Relaxed structures: Mo2Ga2C

In Mo2Ga2C, every Ga atom was replaced by Al, Si or Zn. Each began in the structure of Mo2Ga2C, and the atoms and the lattice relaxed within its symmetry.

Mo2Ga2C (P63/mmc), relaxed in r2SCAN+rVV10+SOC (our DFT code):
{"group": "P6_3/mmc", "cell": {"a": 3.024, "c": 18.019}, "sites": [["C", "2a", 0, 0, 0], ["Ga", "4f", "1/3", "2/3", 0.6821], ["Mo", "4f", "1/3", "2/3", 0.0661]]}

Mo2Al2C (P63/mmc), relaxed in PBEsol (our DFT code):
{"group": "P6_3/mmc", "cell": {"a": 2.987, "c": 18.503}, "sites": [["Al", "4f", "1/3", "2/3", 0.6798], ["C", "2a", 0, 0, 0], ["Mo", "4f", "1/3", "2/3", 0.0651]]}

Mo2Al2C (P63/mmc), relaxed in r2SCAN+rVV10+SOC (our DFT code):
{"group": "P6_3/mmc", "cell": {"a": 2.996, "c": 18.531}, "sites": [["Al", "4f", "1/3", "2/3", 0.68], ["C", "2a", 0, 0, 0], ["Mo", "4f", "1/3", "2/3", 0.0655]]}

Mo2Si2C (P63/mmc), relaxed in PBEsol (our DFT code):
{"group": "P6_3/mmc", "cell": {"a": 3.083, "c": 16.577}, "sites": [["C", "2a", 0, 0, 0], ["Mo", "4f", "1/3", "2/3", 0.0689], ["Si", "4f", "1/3", "2/3", 0.6805]]}

Mo2Si2C (P63/mmc), relaxed in BEEF-vdW (VASP):
{"group": "P6_3/mmc", "cell": {"a": 3.119, "c": 16.638}, "sites": [["C", "2a", 0, 0, 0], ["Mo", "4f", "1/3", "2/3", 0.0692], ["Si", "4f", "1/3", "2/3", 0.6806]]}

Mo2Si2C (P63/mmc), relaxed in r2SCAN+rVV10+SOC (our DFT code):
{"group": "P6_3/mmc", "cell": {"a": 3.113, "c": 16.505}, "sites": [["C", "2a", 0, 0, 0], ["Mo", "4f", "1/3", "2/3", 0.0691], ["Si", "4f", "1/3", "2/3", 0.6802]]}

Mo2Zn2C (P63/mmc), unstable to distortion according to a learned potential, relaxed in r2SCAN (our DFT code):
{"group": "P6_3/mmc", "cell": {"a": 2.993, "c": 18.626}, "sites": [["C", "2a", 0, 0, 0], ["Mo", "4f", "1/3", "2/3", 0.0635], ["Zn", "4f", "1/3", "2/3", 0.6795]]}

Mo2Zn2C (P63/mmc), unstable to distortion according to a learned potential, relaxed in r2SCAN+rVV10+SOC (our DFT code):
{"group": "P6_3/mmc", "cell": {"a": 2.978, "c": 18.596}, "sites": [["C", "2a", 0, 0, 0], ["Mo", "4f", "1/3", "2/3", 0.064], ["Zn", "4f", "1/3", "2/3", 0.68]]}

Mo2Si2C (P63/mmc), held on the lattice of Mo2Ga2C, relaxed in r2SCAN (our DFT code):
{"group": "P6_3/mmc", "cell": {"a": 3.043, "c": 17.994}, "sites": [["C", "2a", 0, 0, 0], ["Mo", "4f", "1/3", "2/3", 0.0705], ["Si", "4f", "1/3", "2/3", 0.6812]]}

Mo2Si2C (P63/mmc), held on the lattice of Mo2Ga2C, relaxed in PBEsol (our DFT code):
{"group": "P6_3/mmc", "cell": {"a": 3.011, "c": 18.026}, "sites": [["C", "2a", 0, 0, 0], ["Mo", "4f", "1/3", "2/3", 0.0702], ["Si", "4f", "1/3", "2/3", 0.6816]]}

Mo2Si2C (P63/mmc), held on the lattice of Mo2Ga2C, relaxed in BEEF-vdW (VASP):
{"group": "P6_3/mmc", "cell": {"a": 3.069, "c": 18.17}, "sites": [["C", "2a", 0, 0, 0], ["Mo", "4f", "1/3", "2/3", 0.0688], ["Si", "4f", "1/3", "2/3", 0.6811]]}

Mo2Si2C (P63/mmc), held on the lattice of Mo2Ga2C, relaxed in r2SCAN+rVV10+SOC (our DFT code):
{"group": "P6_3/mmc", "cell": {"a": 3.024, "c": 18.019}, "sites": [["C", "2a", 0, 0, 0], ["Mo", "4f", "1/3", "2/3", 0.0715], ["Si", "4f", "1/3", "2/3", 0.6817]]}
